Relaxed structures: amorphous In57Ga33Si10 oxide

A learned potential made each cell by melting and quenching, and DFT then relaxed it at 0 K.

A cell of the glass, with its volume free (Ga13In23O62Si4), relaxed in r2SCAN+rVV10:
102
Lattice="10.9377 0 0 0 10.9377 0 0 0 10.9377" pbc="T T T"
O 1.053 0.594 0.144
O 1.775 8.142 0.182
In 2.572 10.189 0.173
O 6.522 0.325 0.53
O 5.489 6.219 0.469
In 10.125 4.54 0.887
O 10.46 6.899 0.874
O 9.428 9.974 0.929
Ga 5.226 8.038 0.996
Si 5.012 0.336 1.129
In 7.473 2.161 1.232
In 1.492 2.429 1.159
O 3.502 3.252 1.178
In 3.72 5.342 1.153
O 9.489 2.557 1.29
O 8.2 5.21 1.323
Si 1.029 7.336 1.399
O 4.25 9.844 1.405
O 1.685 5.879 1.739
In 8.392 7.296 1.688
O 6.713 8.578 1.925
O 3.779 7.37 1.965
O 5.133 1.271 2.434
Si 9.325 10.458 2.481
O 0.515 3.763 2.602
O 0.951 8.304 2.699
O 10.723 0.293 2.882
O 8.225 0.671 2.892
O 2.307 1.529 2.895
Ga 3.873 2.571 3.091
O 6.863 3.107 3.067
O 9.116 8.984 3.229
In 9.923 2.287 3.338
O 3.499 4.466 3.445
Ga 1.641 4.984 3.563
O 7.816 6.521 3.608
Ga 3.293 8.022 3.613
Ga 7.486 4.706 3.785
In 6.706 8.325 4.02
Ga 10.672 8.41 4.119
In 1.422 0.213 4.229
O 9.152 4.002 4.225
In 6.48 1.377 4.346
O 2.336 6.634 4.446
O 2.893 9.621 4.389
O 4.842 7.549 4.575
O 6.32 10.279 4.71
O 4.561 2.295 4.839
In 4.376 5.58 5.077
O 10.448 6.973 5.21
O 0.064 9.81 5.237
O 10.81 2.154 5.314
O 1.016 4.674 5.336
O 6.281 4.807 5.3
Ga 10.275 4.002 5.684
O 7.492 8.084 5.931
O 2.071 0.616 6.191
O 7.404 1.888 6.215
Ga 8.841 6.94 6.221
In 1.387 6.482 6.365
In 3.254 9.697 6.448
In 3.814 1.894 6.732
O 8.898 5.114 6.686
In 6.4 9.752 6.706
O 3.36 5.518 6.94
Ga 0.736 1.78 6.984
O 4.703 0.073 7.074
In 6.677 3.764 7.055
O 1.717 8.422 7.22
In 10.713 9.537 7.268
O 4.87 8.456 7.475
O 10.827 3.587 7.595
O 9.614 7.831 7.655
O 10.475 0.601 7.767
In 8.437 1.186 7.983
O 2.186 2.486 7.978
O 4.966 3.018 8.04
O 7.619 10.223 8.233
Ga 9.333 4.321 8.344
O 6.208 5.465 8.48
Ga 4.381 5.589 8.499
O 8.002 3.132 8.59
O 0.919 6.317 8.681
In 1.577 4.251 8.896
Si 4.44 8.565 9.021
Ga 1.825 7.958 9.146
O 3.099 9.543 9.193
O 3.647 7.154 9.31
O 0.107 9.243 9.45
In 9.888 7.344 9.633
O 3.462 4.618 9.84
O 9.232 5.339 9.815
O 8.863 0.693 10.019
In 4.533 2.779 10.088
O 5.532 8.854 10.167
In 7.561 9.851 10.317
In 7.061 5.241 10.434
Ga 10.421 10.812 10.455
O 0.677 3.689 10.649
O 8.106 7.837 10.554
O 4.009 0.916 10.878
O 6.32 3.328 10.919

A cell of the glass, with its volume free (Ga13In23O62Si4), relaxed in r2SCAN+rVV10:
102
Lattice="10.9188 0 0 0 10.9188 0 0 0 10.9188" pbc="T T T"
O 3.895 3.055 0.245
O 5.797 5.4 0.225
O 9.555 1.54 0.257
O 10.387 9.732 0.251
O 5.798 8.31 0.414
In 1.996 4.334 0.486
Ga 8.026 2.633 0.586
O 6.37 1.739 0.671
In 2.151 9.342 0.669
In 5.909 10.396 0.655
O 9.147 7.44 0.949
Si 0.069 1.818 1.014
O 3.192 0.238 1.288
O 0.444 3.272 1.644
In 4.805 6.496 1.68
O 3.439 8.196 1.939
O 8.156 5.398 2.029
In 5.064 2.654 2.075
O 2.866 5.473 2.096
Ga 10.351 9.893 2.074
O 0.2 0.707 2.208
Si 9.306 6.528 2.316
O 8.423 2.67 2.391
O 10.828 5.903 2.36
O 0.92 8.936 2.445
O 6.083 10.486 2.653
O 3.195 2.731 2.927
In 1.68 7.022 2.895
O 5.35 4.599 2.954
In 7.783 0.799 3.215
In 2.075 1.074 3.172
O 8.942 9.979 3.178
In 4.549 9.361 3.388
In 0.055 3.998 3.579
O 9.054 7.295 3.715
O 5.255 7.394 3.656
In 7.303 4.082 3.773
O 6.228 2.107 3.861
In 3.408 4.419 4.146
O 3.121 10.578 4.234
O 0.775 2.231 4.438
O 9.255 4.386 4.602
O 1.474 5.236 4.569
O 2.252 7.647 4.823
O 7.128 6.049 4.96
In 9.452 8.963 4.982
O 8.689 1.138 5.099
Si 5.667 6.702 5.089
Ga 8.96 6.01 5.413
O 6.456 10.299 5.536
O 4.613 5.569 5.598
In 2.116 9.497 5.686
O 0.043 10.103 5.805
In 6.787 1.475 5.918
O 3.634 3.248 5.895
O 10.356 7.181 5.91
In 10.455 1.565 5.981
O 6.853 3.635 6.042
Ga 1.201 6.566 5.975
O 5.572 7.89 6.195
O 8.102 8.486 6.603
Si 6.559 9.113 6.604
Ga 5.126 3.986 6.686
In 3.244 1.529 6.945
O 3.537 10.347 6.968
O 1.223 1.057 7.072
O 5.266 1.667 7.325
O 8.829 5.595 7.288
O 1.636 8.259 7.423
O 10.2 3.292 7.594
O 1.289 5.628 7.578
O 7.883 1.63 7.862
In 7.958 3.706 7.945
Ga 8.784 7.326 8.096
In 0.47 9.892 8.055
O 6.173 9.51 8.154
O 5.668 4.28 8.43
Ga 10.682 4.952 8.441
O 10.264 0.548 8.711
Ga 3.652 9.797 8.685
In 6.351 0.732 8.839
O 2.864 2.125 8.917
In 0.717 2.199 8.859
In 2.315 6.893 8.949
O 9.764 8.742 8.889
O 4.083 8.039 9.04
O 7.263 7.005 9.148
O 9.799 6.245 9.539
Ga 5.866 8.079 9.508
O 2.07 10.129 9.605
O 4.631 0.06 9.905
O 0.605 4.059 9.867
Ga 4.73 4.38 9.992
O 8.1 3.846 10.131
O 3.215 5.421 10.059
Ga 9.309 10.785 10.071
O 7.533 10.594 10.261
Ga 10.377 7.844 10.489
Ga 3.165 1.297 10.564
O 1.279 7.558 10.685
In 7.86 5.817 10.813
O 1.234 1.543 10.861

A cell of the glass, with its volume free (Ga13In21O59Si4), relaxed in r2SCAN+rVV10:
97
Lattice="10.7673 0 0 0 10.7673 0 0 0 10.7673" pbc="T T T"
O 3.438 3.187 0.209
In 7.842 5.535 0.201
O 5.494 1.411 0.276
O 9.032 3.658 0.427
Ga 3.221 10.126 0.366
Si 3.559 7.24 0.546
O 4.3 8.665 0.536
O 1.456 9.591 0.469
In 0.317 3.094 0.801
O 4.586 5.992 0.872
Ga 6.999 0.614 1.056
Si 4.288 2.107 1.103
O 9.752 10.377 1.083
O 10.483 7.444 1.267
In 8.602 8.545 1.335
O 7.258 7.057 1.383
O 3.295 0.869 1.476
O 6.893 4.385 1.724
In 3.297 4.673 1.907
O 2.55 7.163 1.865
O 6.809 9.806 1.932
Ga 8.339 3.294 2.235
O 1.408 4.099 2.318
O 7.582 1.607 2.509
O 4.612 2.916 2.475
In 0.82 8.566 2.611
O 10.101 2.587 2.702
In 6.073 6.046 2.714
In 9.869 0.495 3.04
O 3.642 9.446 3.074
O 1.066 10.593 3.183
O 9.502 8.945 3.309
Ga 5.584 9.59 3.305
In 2.965 0.566 3.571
O 4.015 5.618 3.623
Ga 3.403 7.604 3.562
O 5.305 7.753 3.69
O 5.169 0.529 4.103
In 6.228 2.37 4.144
O 7.955 3.717 4.09
In 0.555 3.636 4.215
O 1.714 7.656 4.332
O 7.352 6.275 4.451
O 2.455 2.308 4.632
O 9.926 5.314 4.769
O 9.484 0.268 5.025
Si 8.323 5.061 4.953
O 7.087 9.303 4.999
Ga 8.929 9.252 5.041
In 3.592 4.57 5.361
O 5.203 3.425 5.626
O 1.626 4.806 5.718
In 6.043 7.528 5.744
O 7.212 1.627 5.903
O 10.718 2.46 5.904
In 0.774 6.794 5.972
O 4.649 9.087 6.103
In 5.932 0.003 6.157
O 10.028 8.368 6.347
Ga 9.014 1.551 6.367
In 2.139 1.547 6.544
O 7.891 4.849 6.52
O 4.776 6.016 6.548
O 1.465 10.414 7.041
O 4.101 0.841 7.071
In 5.869 4.282 7.447
O 2.249 7.543 7.357
In 0.106 3.822 7.534
O 7.199 7.68 7.522
Ga 10.591 9.782 7.474
O 8.972 10.707 7.454
In 3.281 9.438 7.623
O 10.646 5.843 7.662
In 8.619 6.27 7.948
O 9.216 2.649 7.985
O 1.832 2.806 8.12
Ga 3.621 6.553 8.119
O 6.33 10.433 8.356
O 3.889 4.77 8.518
O 5.925 2.543 8.628
O 4.598 7.995 8.746
Ga 4.986 0.983 8.803
Ga 6.294 8.573 8.897
O 7.204 4.899 9.077
Ga 8.317 10.408 9.144
Ga 2.646 3.813 9.415
O 10.353 9.837 9.385
O 3.558 10.732 9.431
In 7.838 2.861 9.467
O 9.289 6.549 9.874
O 2.577 6.849 10.045
O 1.034 4.474 10.12
O 7.674 8.947 10.076
In 0.517 6.551 10.348
O 8.055 1.004 10.353
O 0.624 1.318 10.624
Si 0.209 10.544 10.753

A cell of the glass, with its volume free (Ga13In23O62Si4), relaxed in r2SCAN+rVV10:
102
Lattice="10.9503 0 0 0 10.9503 0 0 0 10.9503" pbc="T T T"
O 3.277 0.856 0.061
O 4.348 9.215 0.067
In 6.682 4.366 0.492
In 9.118 9.117 0.654
O 5.025 3.156 0.758
Ga 6.018 9.709 0.751
In 9.964 6.003 0.884
In 8.506 1.46 1.011
In 2.586 10.046 0.993
Ga 3.253 3.581 1.09
O 0.582 0.561 1.164
O 3.369 5.386 1.327
Ga 1.933 6.906 1.427
O 5.849 6.265 1.499
O 1.035 8.599 1.647
O 5.382 0.504 1.736
O 8.203 5.026 1.777
O 9.054 7.539 1.998
O 9.869 2.748 2.066
O 8.645 10.625 2.079
Ga 0.601 2.043 2.247
O 0.656 5.77 2.219
O 7.165 2.429 2.318
Si 4.389 6.249 2.256
O 2.252 2.805 2.394
O 3.472 7.585 2.393
O 6.539 8.882 2.384
Ga 7.307 7.081 2.461
Si 5.914 1.514 2.916
O 2.721 10.323 3.038
Ga 8.67 3.772 3.144
O 4.784 2.522 3.519
Ga 7.516 10.078 3.452
O 4.594 5.619 3.738
In 1.097 8.924 3.68
O 0.825 1.414 3.997
O 6.44 0.527 4.108
Ga 0.508 5.485 4.076
O 7.076 6.759 4.25
O 9.707 4.923 4.264
In 2.746 2.4 4.418
Ga 3.736 10.093 4.525
O 7.479 3.709 4.625
O 10.556 10.061 4.604
O 9.251 1.443 4.79
In 5.468 4.064 4.804
O 1.676 4.255 4.823
Si 10.659 0.705 4.938
O 0.655 7.186 4.864
O 5.187 9.141 5.059
O 7.941 9.455 5.099
In 5.163 7.105 5.268
O 2.325 9.174 5.434
O 3.458 0.697 5.506
In 8.245 5.746 5.663
O 3.979 3.29 6.064
O 3.336 6.611 6.1
In 8.269 2.5 6.208
O 6.021 5.448 6.334
In 9.513 8.986 6.311
In 6.487 10.225 6.371
O 0.298 0.79 6.469
Ga 1.792 7.605 6.475
In 2.481 4.763 6.7
O 6.73 1.367 7.071
O 8.52 4.319 7.116
O 8.724 7.216 7.064
In 1.999 10.447 7.09
In 4.519 1.591 7.26
O 0.325 9.031 7.295
O 4.891 10.476 7.697
O 0.93 3.722 7.79
O 1.075 6.406 7.761
O 2.406 1.34 7.916
Ga 0.302 2.038 7.866
O 8.07 9.818 7.866
O 9.337 2.005 8.086
O 5.822 7.596 8.209
O 2.611 8.706 8.167
In 5.393 5.529 8.326
O 3.487 4.963 8.571
In 7.876 0.69 8.918
In 7.849 7.769 8.908
In 4.458 8.925 8.978
In 8.877 4.037 9.075
O 4.601 2.243 9.224
In 0.694 8.058 9.167
In 1.434 5.02 9.441
Ga 2.676 1.96 9.639
O 7.097 5.368 9.596
O 0.585 1.552 9.659
O 9.735 7.724 10.111
O 10.362 4.813 10.221
O 1.059 9.927 10.178
O 7.863 2.755 10.429
O 9.511 0.057 10.466
Si 0.199 0.287 10.556
O 6.609 0.348 10.552
O 2.157 3.442 10.597
O 1.573 6.773 10.585
O 7.252 8.687 10.705
Ga 5.093 1.43 10.877

A cell of the glass, with its volume free (Ga13In23O62Si4), relaxed in r2SCAN+rVV10:
102
Lattice="10.928 0 0 0 10.928 0 0 0 10.928" pbc="T T T"
O 6.679 0.15 0.118
Ga 8.374 6.537 0.201
O 1.513 0.656 0.321
O 2.252 5.237 0.311
In 3.389 7.089 0.514
Ga 5.015 10.4 0.458
O 9.476 0.111 0.586
O 5.654 3.601 0.884
In 10.242 9.154 0.968
O 8.4 8.168 1.213
O 0.438 3.275 1.286
Ga 2.241 3.688 1.274
O 9.945 5.832 1.281
O 8.348 2.524 1.4
Ga 7.968 0.667 1.516
O 7.234 5.786 1.538
O 0.656 7.691 1.836
O 4.239 0.37 1.864
Si 5.949 4.885 1.884
O 4.648 5.828 2.01
In 2.161 0.708 2.294
O 3.148 7.915 2.43
Si 10.713 6.504 2.541
O 3.153 2.896 2.624
O 0.437 10.096 2.57
In 5.272 2.155 2.676
In 9.982 2.848 2.749
O 6.668 0.502 2.896
O 5.734 8.418 2.955
In 7.635 7.589 3.091
Ga 1.67 8.721 3.164
O 6.204 4.015 3.287
O 9.182 0.856 3.408
O 0.673 5.434 3.365
Ga 4.42 7.063 3.515
O 9.667 7.201 3.587
O 0.888 1.761 3.667
In 4.725 10.095 3.668
O 2.642 10.258 3.863
Ga 10.803 0.219 4.005
O 4.405 1.526 4.466
O 9.783 3.754 4.593
O 4.067 5.544 4.637
In 2.602 2.878 4.658
O 6.716 6.519 4.671
In 7.676 0.084 4.789
O 1.199 8.033 4.838
Ga 5.864 4.915 4.901
O 8.084 8.925 5.008
Ga 0.082 5.126 5.1
O 4.193 8.224 5.085
In 10.072 8.217 5.532
O 5.788 10.294 5.527
O 10.669 10.335 5.607
O 1.631 4.368 5.855
O 7.844 1.705 5.993
In 6.167 8.211 6.05
Ga 2.599 8.449 5.961
Ga 9.306 2.804 6.132
O 5.274 3.809 6.214
O 10.028 6.215 6.23
O 2.501 1.712 6.342
In 4.317 0.694 6.429
In 3.76 5.475 6.742
O 10.805 2.101 6.852
In 1.006 0.308 7.071
O 2.842 9.964 7.083
O 8.388 4.038 7.165
O 5.617 6.53 7.216
O 2.565 7.157 7.291
In 6.667 2.838 7.433
O 10.879 8.416 7.58
In 1.389 3.263 7.788
O 5.657 1.065 7.928
In 9.094 5.678 8.147
O 8.486 9.551 8.125
O 3.085 4.308 8.283
O 5.692 8.968 8.301
Ga 1.163 7.266 8.551
O 1.976 1.366 8.737
Si 9.968 9.258 8.683
O 0.212 5.749 8.812
O 10.797 10.664 8.8
In 7.055 10.803 8.933
Ga 5.957 7.133 8.953
In 3.674 9.198 8.974
O 6.167 3.826 9.164
O 8.251 1.674 9.259
O 7.751 6.952 9.337
O 0.121 3.126 9.468
In 4.311 4.206 9.928
O 2.172 8.065 9.87
O 3.866 0.163 10
In 10.262 1.348 10.007
O 4.745 6.236 10.018
O 10.174 8.345 10.005
Si 2.618 1.208 10.181
O 8.868 4.862 10.184
In 7.575 3.247 10.523
In 0.072 4.783 10.684
O 3.148 2.641 10.809
O 4.676 8.713 10.873

A cell of the glass, with its volume free (Ga13In23O62Si4), relaxed in r2SCAN+rVV10:
102
Lattice="10.8563 0 0 0 10.8563 0 0 0 10.8563" pbc="T T T"
O 7.851 9.702 0.05
Ga 9.613 10.272 0.015
O 2.16 4.128 0.278
In 7.811 7.459 0.395
O 7.03 1.922 0.477
O 8.834 5.464 0.483
In 0.357 2.378 0.609
O 10.371 8.738 0.726
In 3.616 2.736 0.793
O 2.645 9.426 0.907
In 6.303 10.697 1.082
O 9.933 0.812 1.173
In 4.102 7.896 1.177
O 4.303 0.783 1.376
Ga 1.209 5.31 1.508
O 1.526 7.109 1.603
O 5.004 3.821 1.885
O 1.895 1.964 2.042
O 10.682 4.062 1.995
O 5.758 8.985 2.099
O 7.73 6.835 2.308
In 6.663 2.61 2.425
Ga 8.912 5.283 2.446
O 4.73 6.675 2.672
In 2.746 10.819 2.675
O 7.382 0.586 2.848
In 0.131 8.243 2.799
Ga 4.083 5.039 2.935
O 2.265 4.807 2.996
In 9.517 0.269 3.142
O 10.148 6.357 3.303
Ga 6.362 7.613 3.284
O 0.786 10.24 3.31
O 7.971 3.902 3.413
In 1.048 3.194 3.646
O 3.384 9.024 3.639
O 9.287 9.214 3.94
O 5.606 2.131 4.227
O 10.52 1.695 4.328
O 2.868 1.049 4.55
O 1.309 7.506 4.573
O 4.311 4.423 4.663
O 6.534 6.264 4.668
In 6.455 0.203 4.818
O 6.731 8.914 4.841
Si 2.705 8.283 4.881
Ga 3.91 2.47 5.144
In 6.354 4.23 5.107
O 10.485 4.157 5.1
In 1.024 0.226 5.314
In 10.652 6.228 5.309
Ga 9.166 2.794 5.396
O 8.172 1.178 5.551
O 2.123 3.341 5.575
O 3.731 7.229 5.64
Ga 8.836 9.084 5.737
O 2.29 9.415 6.028
In 3.037 5.272 6.141
In 5.905 7.477 6.169
O 7.906 3.912 6.358
O 9.227 7.336 6.374
O 5.235 0.177 6.539
O 10.364 10.086 6.456
O 4.92 3.048 6.638
Ga 0.613 3.62 6.782
O 1.028 5.492 6.988
O 10.042 2.478 7.073
O 7.854 9.813 7.226
In 3.721 9.866 7.415
O 1.263 0.751 7.46
In 8.895 0.792 7.577
O 6.362 5.976 7.583
Ga 5.28 1.656 7.725
O 5.127 8.394 7.887
Ga 7.641 4.733 7.975
O 3.676 5.291 8.071
Ga 0.518 9.877 8.102
Ga 9.526 7.243 8.208
O 3.585 1.053 8.332
O 1.743 3.22 8.285
Si 2.058 1.665 8.533
O 6.946 1.583 8.634
O 9.321 5.384 8.605
O 0.203 8.095 8.658
In 6.792 9.307 8.956
O 2.255 9.569 8.972
In 4.93 6.546 9.076
O 8.084 7.681 9.204
O 10.068 10.795 9.169
In 2.058 5.143 9.291
O 7.15 4.032 9.582
Si 6.526 2.59 9.934
O 4.9 2.653 9.904
O 5.38 10.394 9.973
O 1.857 1.388 10.144
O 10.079 3.329 10.062
Si 9.798 4.895 10.146
O 3.09 6.902 10.232
O 0.329 5.791 10.323
In 3.416 10.742 10.38
In 1.29 8.051 10.539
O 5.778 7.452 10.669
